Relaxed structures: Pna21 MgGeN2(010) on Pnma Sr2Ge(001)

3 cells of MgGeN2(010) on 2 of Sr2Ge(001), with [001] along [010]; the film is strained by −0.4% and −1.5% in the plane and +0.9% along its normal. The learned potential PET-MAD placed the film on the substrate, for up to three pairs of terminations. DFT then relaxed up to 6 Å on each side of the interface, with the rest of the substrate held and the rest of the film rigid, and the same atoms of each slab alone.

The interface (56 Ge, 36 Mg, 72 N and 40 Sr atoms), relaxed in r2SCAN+rVV10:
204
Lattice="5.1402 0 0 0 16.2206 0 0 0 56" pbc="T T F"
Sr 3.856 3.68 6.721
Sr 3.856 11.79 6.721
Sr 1.278 7.034 7.363
Sr 1.278 15.145 7.363
Ge 1.282 2.035 7.518
Ge 1.282 10.145 7.518
Sr 3.851 1.112 9.12
Sr 3.851 9.222 9.12
Ge 3.847 6.03 9.158
Ge 3.847 14.14 9.158
Sr 1.282 3.962 9.969
Sr 1.282 12.072 9.969
Sr 1.285 7.96 11.409
Sr 1.285 16.07 11.409
Ge 3.855 2.056 12.111
Ge 3.855 10.167 12.111
Sr 3.855 5.287 12.332
Sr 3.855 13.398 12.332
Sr 1.285 2.823 13.838
Sr 1.285 10.933 13.838
Ge 1.285 6.054 14.059
Ge 1.285 14.164 14.059
Sr 3.855 0.151 14.762
Sr 3.855 8.261 14.762
Sr 3.855 4.206 16.193
Sr 3.855 12.316 16.193
Ge 1.285 1.999 16.895
Ge 1.285 10.109 16.895
Sr 1.285 6.878 17.117
Sr 1.285 14.988 17.117
Sr 3.855 1.232 18.622
Sr 3.855 9.343 18.622
Ge 3.855 6.111 18.844
Ge 3.855 14.222 18.844
Sr 1.285 3.904 19.546
Sr 1.285 12.015 19.546
Sr 1.285 7.96 20.978
Sr 1.285 16.07 20.978
Ge 3.855 2.056 21.68
Ge 3.855 10.167 21.68
Sr 3.855 5.287 21.902
Sr 3.855 13.398 21.902
Sr 1.285 2.823 23.407
Sr 1.285 10.933 23.407
Ge 1.285 6.054 23.629
Ge 1.285 14.164 23.629
Sr 3.86 0.234 24.242
Sr 3.843 8.188 24.594
Sr 3.851 12.283 25.536
Sr 3.87 4.305 25.836
Ge 1.353 1.915 26.352
Ge 1.31 10.101 26.541
Sr 1.31 15.112 26.481
Ge 3.833 14.053 28.141
Sr 3.912 0.885 28.227
Sr 1.18 7.45 28.476
Sr 3.902 10.209 28.508
Sr 1.213 12.703 28.694
Sr 1.139 3.465 28.972
Ge 3.647 5.073 29.275
N 4.383 0.788 30.619
N 4.469 11.373 30.641
N 4.617 5.97 30.689
Ge 4.027 7.845 30.663
Ge 3.861 13.133 30.728
Mg 1.242 0.54 30.94
Ge 3.812 2.508 30.943
N 2.122 7.864 30.924
N 2.02 13.108 31.004
N 1.972 2.425 31.064
Mg 1.499 5.932 31.074
Mg 1.256 11.243 31.201
N 4.584 13.943 32.276
N 4.667 8.454 32.353
Mg 3.908 15.894 32.38
N 4.59 3.176 32.484
Mg 3.99 5.113 32.526
Ge 1.374 8.511 32.504
Mg 3.947 10.399 32.46
Ge 1.3 13.952 32.476
Ge 1.299 3.169 32.6
N 1.832 15.734 32.609
N 1.914 4.916 32.746
N 1.916 10.268 32.762
N 1.819 13.049 34.041
N 1.834 2.204 34.086
N 1.884 7.622 34.066
Mg 3.933 13.159 34.134
Ge 1.308 0.423 34.173
Mg 3.917 2.303 34.22
Ge 1.342 5.866 34.24
Mg 3.965 7.751 34.173
Ge 1.322 11.259 34.227
N 4.593 0.346 34.275
N 4.635 5.811 34.341
N 4.606 11.188 34.294
N 2.039 15.95 35.718
Mg 1.37 3.196 35.839
N 2.05 5.13 35.759
Mg 1.37 8.603 35.839
N 2.044 10.551 35.755
Mg 1.37 14.01 35.839
Ge 3.896 5.063 35.855
Ge 3.896 10.47 35.855
Ge 3.896 15.877 35.855
N 4.424 3.287 35.976
N 4.424 8.693 35.976
N 4.424 14.1 35.976
N 4.424 0.583 37.388
N 4.424 5.99 37.388
N 4.424 11.397 37.388
Mg 1.37 0.493 37.526
Ge 3.897 2.36 37.509
Mg 1.37 5.9 37.526
Ge 3.897 7.767 37.509
Mg 1.37 11.307 37.526
Ge 3.897 13.174 37.509
N 2.042 2.438 37.634
N 2.042 7.844 37.634
N 2.042 13.251 37.634
N 4.614 3.067 39.058
N 4.614 8.473 39.058
N 4.614 13.88 39.058
Ge 1.328 3.145 39.183
Mg 3.939 5.01 39.166
Ge 1.328 8.552 39.183
Mg 3.939 10.417 39.166
Ge 1.328 13.959 39.183
Mg 3.939 15.824 39.166
N 1.856 4.921 39.306
N 1.856 10.328 39.306
N 1.856 15.735 39.306
N 1.856 2.217 40.715
N 1.856 7.624 40.715
N 1.856 13.031 40.715
Ge 1.328 0.441 40.836
Ge 1.328 5.848 40.836
Ge 1.328 11.255 40.836
Mg 3.939 2.307 40.853
Mg 3.939 7.714 40.853
Mg 3.939 13.121 40.853
N 4.613 0.363 40.959
N 4.613 5.769 40.959
N 4.613 11.176 40.959
N 2.041 5.14 42.386
N 2.041 10.547 42.386
N 2.041 15.954 42.386
Mg 1.37 3.196 42.493
Ge 3.896 5.063 42.509
Mg 1.37 8.603 42.493
Ge 3.896 10.47 42.509
Mg 1.37 14.01 42.493
Ge 3.896 15.877 42.509
N 4.424 3.287 42.63
N 4.424 8.693 42.63
N 4.424 14.1 42.63
N 4.424 0.583 44.042
N 4.424 5.99 44.042
N 4.424 11.397 44.042
Mg 1.37 0.493 44.18
Ge 3.897 2.36 44.163
Mg 1.37 5.9 44.18
Ge 3.897 7.767 44.163
Mg 1.37 11.307 44.18
Ge 3.897 13.174 44.163
N 2.042 2.438 44.288
N 2.042 7.844 44.288
N 2.042 13.251 44.288
N 4.612 3.062 45.713
N 4.612 8.469 45.713
N 4.612 13.876 45.713
Ge 1.323 3.146 45.834
Mg 3.944 5.007 45.782
Ge 1.323 8.552 45.834
Mg 3.944 10.414 45.782
Ge 1.323 13.959 45.834
Mg 3.944 15.821 45.782
N 1.856 4.926 45.953
N 1.856 10.333 45.953
N 1.856 15.74 45.953
N 1.841 2.229 47.375
N 1.841 7.636 47.375
N 1.841 13.043 47.375
Ge 1.349 0.451 47.487
Mg 3.928 2.276 47.54
Ge 1.349 5.858 47.487
Mg 3.928 7.683 47.54
Ge 1.349 11.265 47.487
Mg 3.928 13.09 47.54
N 4.637 0.386 47.592
N 4.637 5.793 47.592
N 4.637 11.2 47.592
Ge 3.815 4.792 48.86
Ge 3.815 10.199 48.86
Ge 3.815 15.606 48.86
N 2.063 5.117 49.014
N 2.063 10.524 49.014
N 2.063 15.931 49.014
Mg 1.294 3.222 49.141
Mg 1.294 8.629 49.141
Mg 1.294 14.036 49.141
N 4.428 3.227 49.302
N 4.428 8.634 49.302
N 4.428 14.041 49.302

The strained slab of Pna21 MgGeN2(010) alone (36 Ge, 36 Mg and 72 N atoms), relaxed in r2SCAN+rVV10:
144
Lattice="5.1402 0 0 0 16.2206 0 0 0 32" pbc="T T F"
N 4.439 0.507 6.696
N 4.438 5.914 6.696
N 4.438 11.32 6.696
Mg 1.309 0.501 6.85
Mg 1.309 5.908 6.85
Mg 1.309 11.315 6.85
N 2.069 2.397 6.996
N 2.069 7.803 6.996
N 2.069 13.21 6.996
Ge 3.826 2.078 7.133
Ge 3.825 7.485 7.133
Ge 3.826 12.891 7.133
N 4.64 3.08 8.414
N 4.64 8.487 8.414
N 4.64 13.894 8.414
Ge 1.354 3.144 8.515
Mg 3.937 4.974 8.459
Ge 1.354 8.551 8.515
Mg 3.937 10.381 8.459
Ge 1.354 13.958 8.515
Mg 3.937 15.788 8.459
N 1.853 4.925 8.626
N 1.853 10.331 8.626
N 1.854 15.738 8.626
N 1.862 2.218 10.06
N 1.862 7.625 10.06
N 1.862 13.032 10.06
Ge 1.331 0.436 10.166
Mg 3.95 2.295 10.218
Ge 1.331 5.843 10.166
Mg 3.95 7.702 10.218
Ge 1.331 11.25 10.166
Mg 3.95 13.108 10.218
N 4.616 0.348 10.293
N 4.616 5.755 10.293
N 4.616 11.162 10.293
N 2.05 5.132 11.716
N 2.05 10.539 11.716
N 2.05 15.946 11.716
Mg 1.377 3.187 11.83
Ge 3.904 5.054 11.847
Mg 1.377 8.593 11.83
Ge 3.904 10.461 11.847
Mg 1.377 14 11.83
Ge 3.904 15.868 11.847
N 4.431 3.277 11.968
N 4.431 8.684 11.968
N 4.431 14.091 11.968
N 4.431 0.574 13.38
N 4.431 5.981 13.38
N 4.431 11.387 13.38
Mg 1.377 0.483 13.518
Ge 3.904 2.351 13.501
Mg 1.377 5.89 13.518
Ge 3.904 7.758 13.501
Mg 1.377 11.297 13.518
Ge 3.904 13.165 13.501
N 2.049 2.428 13.626
N 2.049 7.835 13.626
N 2.049 13.242 13.626
N 4.621 3.057 15.05
N 4.621 8.464 15.05
N 4.621 13.871 15.05
Ge 1.336 3.135 15.175
Mg 3.946 5.001 15.158
Ge 1.336 8.542 15.175
Mg 3.946 10.408 15.158
Ge 1.336 13.949 15.175
Mg 3.946 15.815 15.158
N 1.864 4.911 15.297
N 1.864 10.318 15.297
N 1.864 15.725 15.297
N 1.863 2.208 16.706
N 1.863 7.615 16.706
N 1.863 13.022 16.706
Ge 1.335 0.431 16.828
Mg 3.946 2.297 16.845
Ge 1.335 5.838 16.828
Mg 3.946 7.704 16.845
Ge 1.335 11.245 16.828
Mg 3.946 13.111 16.845
N 4.62 0.353 16.951
N 4.62 5.76 16.951
N 4.62 11.167 16.951
N 2.048 5.131 18.378
N 2.048 10.538 18.378
N 2.048 15.945 18.378
Mg 1.377 3.187 18.484
Ge 3.904 5.054 18.501
Mg 1.377 8.593 18.484
Ge 3.904 10.461 18.501
Mg 1.377 14 18.484
Ge 3.904 15.868 18.501
N 4.431 3.277 18.622
N 4.431 8.684 18.622
N 4.431 14.091 18.622
N 4.431 0.574 20.034
N 4.431 5.981 20.034
N 4.431 11.387 20.034
Mg 1.377 0.483 20.172
Ge 3.904 2.351 20.155
Mg 1.377 5.89 20.172
Ge 3.904 7.758 20.155
Mg 1.377 11.297 20.172
Ge 3.904 13.165 20.155
N 2.049 2.428 20.28
N 2.049 7.835 20.28
N 2.049 13.242 20.28
N 4.62 3.053 21.705
N 4.62 8.459 21.705
N 4.62 13.866 21.705
Ge 1.33 3.136 21.826
Mg 3.951 4.998 21.773
Ge 1.33 8.543 21.826
Mg 3.951 10.405 21.773
Ge 1.33 13.95 21.826
Mg 3.951 15.812 21.773
N 1.863 4.917 21.945
N 1.863 10.323 21.945
N 1.863 15.73 21.945
N 1.849 2.22 23.367
N 1.849 7.627 23.367
N 1.849 13.034 23.367
Ge 1.356 0.442 23.479
Mg 3.935 2.267 23.532
Ge 1.356 5.849 23.479
Mg 3.935 7.673 23.532
Ge 1.356 11.255 23.479
Mg 3.935 13.08 23.532
N 4.644 0.377 23.583
N 4.644 5.784 23.583
N 4.644 11.191 23.583
Ge 3.822 4.782 24.852
Ge 3.822 10.189 24.852
Ge 3.822 15.596 24.852
N 2.07 5.108 25.006
N 2.07 10.515 25.006
N 2.07 15.922 25.006
Mg 1.301 3.212 25.133
Mg 1.301 8.619 25.133
Mg 1.301 14.026 25.133
N 4.436 3.217 25.294
N 4.436 8.624 25.294
N 4.436 14.031 25.294

The interface (56 Ge, 36 Mg, 72 N and 40 Sr atoms), relaxed in r2SCAN+rVV10:
204
Lattice="5.1402 0 0 0 16.2206 0 0 0 56" pbc="T T F"
Sr 3.856 3.68 6.538
Sr 3.856 11.79 6.538
Sr 1.278 7.034 7.18
Sr 1.278 15.145 7.18
Ge 1.282 2.035 7.336
Ge 1.282 10.145 7.336
Sr 3.851 1.112 8.937
Sr 3.851 9.222 8.937
Ge 3.847 6.03 8.976
Ge 3.847 14.14 8.976
Sr 1.282 3.962 9.787
Sr 1.282 12.072 9.787
Sr 1.285 7.96 11.226
Sr 1.285 16.07 11.226
Ge 3.855 2.056 11.928
Ge 3.855 10.167 11.928
Sr 3.855 5.287 12.15
Sr 3.855 13.398 12.15
Sr 1.285 2.823 13.655
Sr 1.285 10.933 13.655
Ge 1.285 6.054 13.877
Ge 1.285 14.164 13.877
Sr 3.855 0.151 14.579
Sr 3.855 8.261 14.579
Sr 3.855 4.206 16.011
Sr 3.855 12.316 16.011
Ge 1.285 1.999 16.713
Ge 1.285 10.109 16.713
Sr 1.285 6.878 16.935
Sr 1.285 14.988 16.935
Sr 3.855 1.232 18.44
Sr 3.855 9.343 18.44
Ge 3.855 6.111 18.662
Ge 3.855 14.222 18.662
Sr 1.285 3.904 19.364
Sr 1.285 12.015 19.364
Sr 1.285 7.96 20.796
Sr 1.285 16.07 20.796
Ge 3.855 2.056 21.498
Ge 3.855 10.167 21.498
Sr 3.855 5.287 21.719
Sr 3.855 13.398 21.719
Sr 1.285 2.823 23.225
Sr 1.285 10.933 23.225
Ge 1.285 6.054 23.446
Ge 1.285 14.164 23.446
Sr 3.865 8.34 24.224
Sr 3.861 0.053 24.567
Sr 3.845 4.155 25.306
Sr 3.834 12.274 25.871
Ge 1.292 1.917 26.289
Sr 1.3 6.89 26.256
Ge 1.267 10.1 26.285
Ge 3.884 5.894 27.744
Sr 3.845 8.856 28.525
Sr 3.966 2.87 28.59
Sr 1.381 15.95 28.572
Sr 1.219 11.581 29.075
Sr 1.338 6.16 29.384
Ge 3.679 13.517 29.365
N 4.672 3.118 30.891
Ge 1.376 8.805 30.933
N 4.653 8.829 30.862
N 4.8 14.128 30.867
Ge 1.388 3.198 31.009
Ge 1.55 14.13 31.079
Mg 3.939 4.988 31.228
N 1.885 10.638 31.244
N 1.958 15.964 31.152
Mg 4.013 16.013 31.197
N 1.921 5.003 31.343
Mg 3.9 10.604 31.327
N 1.948 2.374 32.633
N 1.9 7.832 32.566
Mg 4.02 7.927 32.63
Mg 4.04 2.474 32.742
N 1.968 13.281 32.667
Ge 1.44 0.627 32.752
Ge 1.398 6.055 32.778
Ge 1.407 11.486 32.794
Mg 4.075 13.376 32.767
N 4.728 0.525 32.907
N 4.677 5.968 32.869
N 4.703 11.463 32.957
N 2.116 5.352 34.33
N 2.126 10.755 34.32
N 2.146 16.145 34.307
Mg 1.454 3.401 34.39
Ge 3.967 5.271 34.432
Mg 1.452 8.788 34.371
Mg 1.457 14.229 34.44
N 4.496 3.48 34.54
N 4.49 8.886 34.525
Ge 3.979 10.669 34.466
Ge 3.992 16.075 34.46
N 4.522 14.303 34.564
N 4.511 0.787 35.972
N 4.506 6.193 35.96
N 4.505 11.602 35.983
Mg 1.453 0.702 36.102
Ge 3.98 2.57 36.085
Mg 1.453 6.109 36.102
Ge 3.98 7.977 36.085
Mg 1.453 11.516 36.102
Ge 3.98 13.383 36.085
N 2.125 2.647 36.21
N 2.125 8.054 36.21
N 2.125 13.461 36.21
N 4.697 3.276 37.634
N 4.697 8.683 37.634
N 4.697 14.09 37.634
Mg 4.022 5.22 37.742
Mg 4.022 10.627 37.742
Mg 4.022 16.034 37.742
Ge 1.411 3.354 37.759
Ge 1.411 8.761 37.759
Ge 1.411 14.168 37.759
N 1.939 5.13 37.881
N 1.939 10.537 37.881
N 1.939 15.944 37.881
N 1.939 2.427 39.291
N 1.939 7.834 39.291
N 1.939 13.241 39.291
Ge 1.411 0.65 39.412
Mg 4.022 2.517 39.429
Ge 1.411 6.057 39.412
Mg 4.022 7.923 39.429
Ge 1.411 11.464 39.412
Mg 4.022 13.33 39.429
N 4.696 0.572 39.535
N 4.696 5.979 39.535
N 4.696 11.386 39.535
N 2.124 5.35 40.962
N 2.124 10.757 40.962
N 2.124 16.164 40.962
Mg 1.453 3.405 41.068
Ge 3.979 5.273 41.085
Mg 1.453 8.812 41.068
Ge 3.979 10.68 41.085
Mg 1.453 14.219 41.068
Ge 3.979 16.087 41.085
N 4.507 3.496 41.206
N 4.507 8.903 41.206
N 4.507 14.31 41.206
N 4.507 0.793 42.618
N 4.507 6.2 42.618
N 4.507 11.607 42.618
Ge 3.98 2.57 42.739
Ge 3.98 7.977 42.739
Ge 3.98 13.383 42.739
Mg 1.453 0.702 42.756
Mg 1.453 6.109 42.756
Mg 1.453 11.516 42.756
N 2.125 2.647 42.864
N 2.125 8.054 42.864
N 2.125 13.461 42.864
N 4.697 3.276 44.288
N 4.697 8.683 44.288
N 4.697 14.09 44.288
Ge 1.411 3.354 44.413
Mg 4.022 5.22 44.396
Ge 1.411 8.761 44.413
Mg 4.022 10.627 44.396
Ge 1.411 14.168 44.413
Mg 4.022 16.034 44.396
N 1.939 5.13 44.535
N 1.939 10.537 44.535
N 1.939 15.944 44.535
N 1.928 2.431 45.948
N 1.928 7.838 45.948
N 1.928 13.245 45.948
Mg 4.021 2.501 46.048
Mg 4.021 7.908 46.048
Mg 4.021 13.315 46.048
Ge 1.411 0.647 46.065
Ge 1.411 6.054 46.065
Ge 1.411 11.461 46.065
N 4.697 0.556 46.189
N 4.697 5.963 46.189
N 4.697 11.37 46.189
N 2.125 5.343 47.617
N 2.125 10.75 47.617
N 2.125 16.157 47.617
Ge 3.973 5.249 47.738
Ge 3.973 10.656 47.738
Ge 3.973 16.063 47.738
Mg 1.437 3.411 47.76
Mg 1.437 8.818 47.76
Mg 1.437 14.224 47.76
N 4.522 3.481 47.852
N 4.522 8.888 47.852
N 4.522 14.295 47.852
Ge 3.768 2.395 49.116
Ge 3.768 7.802 49.116
Ge 3.768 13.209 49.116
N 4.526 0.762 49.25
N 4.526 6.169 49.25
N 4.526 11.576 49.25
Mg 1.397 0.767 49.388
Mg 1.397 6.173 49.388
Mg 1.397 11.58 49.388
N 2.103 2.644 49.536
N 2.103 8.051 49.536
N 2.103 13.458 49.536

The strained slab of Pna21 MgGeN2(010) alone (36 Ge, 36 Mg and 72 N atoms), relaxed in r2SCAN+rVV10:
144
Lattice="5.1402 0 0 0 16.2206 0 0 0 32" pbc="T T F"
N 4.664 3.326 6.7
N 4.664 8.733 6.7
N 4.664 14.139 6.7
Mg 3.963 5.207 6.849
Mg 3.963 10.614 6.849
Mg 3.963 16.02 6.849
N 1.953 5.201 7.001
N 1.953 10.608 7.001
N 1.954 16.015 7.001
Ge 1.194 3.563 7.114
Ge 1.194 8.97 7.114
Ge 1.194 14.376 7.114
N 1.945 2.482 8.393
N 1.945 7.889 8.393
N 1.945 13.296 8.393
Ge 1.394 0.714 8.507
Mg 4 2.56 8.473
Ge 1.394 6.121 8.507
Mg 4 7.966 8.473
Ge 1.394 11.528 8.507
Mg 4 13.373 8.473
N 4.683 0.627 8.626
N 4.683 6.034 8.626
N 4.683 11.441 8.626
N 2.114 0.001 10.062
N 2.114 5.408 10.062
N 2.114 10.815 10.062
Mg 1.442 3.462 10.194
Ge 3.969 5.317 10.176
Mg 1.442 8.869 10.194
Ge 3.969 10.724 10.176
Mg 1.442 14.276 10.194
Ge 3.969 16.131 10.176
N 4.491 3.531 10.297
N 4.491 8.938 10.297
N 4.491 14.345 10.297
N 4.498 0.832 11.713
N 4.498 6.239 11.713
N 4.498 11.645 11.713
Ge 3.974 2.615 11.838
Ge 3.974 8.022 11.838
Ge 3.974 13.429 11.838
Mg 1.447 0.748 11.855
Mg 1.447 6.155 11.855
Mg 1.447 11.561 11.855
N 2.119 2.692 11.963
N 2.119 8.099 11.963
N 2.119 13.506 11.963
N 4.691 3.321 13.387
N 4.691 8.728 13.387
N 4.691 14.135 13.387
Ge 1.406 3.4 13.512
Mg 4.016 5.265 13.495
Ge 1.406 8.807 13.512
Mg 4.016 10.672 13.495
Ge 1.406 14.213 13.512
Mg 4.016 16.079 13.495
N 1.934 5.176 13.634
N 1.934 10.583 13.634
N 1.934 15.989 13.634
N 1.933 2.472 15.043
N 1.933 7.879 15.043
N 1.933 13.286 15.043
Ge 1.405 0.696 15.165
Mg 4.016 2.562 15.182
Ge 1.405 6.102 15.165
Mg 4.016 7.969 15.182
Ge 1.405 11.509 15.165
Mg 4.016 13.376 15.182
N 4.691 0.617 15.288
N 4.691 6.024 15.288
N 4.691 11.431 15.288
N 2.118 5.395 16.715
N 2.118 10.802 16.715
N 2.118 16.209 16.715
Mg 1.447 3.451 16.821
Ge 3.974 5.318 16.838
Mg 1.447 8.858 16.821
Ge 3.974 10.725 16.838
Mg 1.447 14.264 16.821
Ge 3.974 16.132 16.838
N 4.501 3.541 16.959
N 4.501 8.948 16.959
N 4.501 14.355 16.959
N 4.501 0.838 18.371
N 4.501 6.245 18.371
N 4.501 11.652 18.371
Mg 1.447 0.748 18.509
Ge 3.974 2.615 18.492
Mg 1.447 6.155 18.509
Ge 3.974 8.022 18.492
Mg 1.447 11.561 18.509
Ge 3.974 13.429 18.492
N 2.119 2.692 18.617
N 2.119 8.099 18.617
N 2.119 13.506 18.617
N 4.691 3.321 20.041
N 4.691 8.728 20.041
N 4.691 14.135 20.041
Mg 4.016 5.265 20.149
Mg 4.016 10.672 20.149
Mg 4.016 16.079 20.149
Ge 1.406 3.4 20.166
Ge 1.406 8.807 20.166
Ge 1.406 14.213 20.166
N 1.934 5.176 20.288
N 1.934 10.583 20.288
N 1.934 15.989 20.288
N 1.923 2.477 21.701
N 1.923 7.883 21.701
N 1.923 13.29 21.701
Ge 1.405 0.693 21.817
Mg 4.015 2.546 21.8
Ge 1.405 6.099 21.817
Mg 4.015 7.953 21.8
Ge 1.405 11.506 21.817
Mg 4.015 13.36 21.8
N 4.692 0.601 21.942
N 4.692 6.008 21.942
N 4.692 11.415 21.942
N 2.12 5.388 23.37
N 2.12 10.795 23.37
N 2.12 16.202 23.37
Mg 1.431 3.456 23.513
Ge 3.967 5.294 23.49
Mg 1.431 8.863 23.513
Ge 3.967 10.701 23.49
Mg 1.431 14.27 23.513
Ge 3.967 16.108 23.49
N 4.516 3.527 23.605
N 4.516 8.934 23.605
N 4.516 14.34 23.605
Ge 3.763 2.44 24.869
Ge 3.763 7.847 24.869
Ge 3.763 13.254 24.869
N 4.521 0.808 25.003
N 4.521 6.215 25.003
N 4.521 11.621 25.003
Mg 1.392 0.812 25.141
Mg 1.392 6.219 25.141
Mg 1.392 11.626 25.141
N 2.097 2.69 25.288
N 2.097 8.097 25.288
N 2.097 13.503 25.288
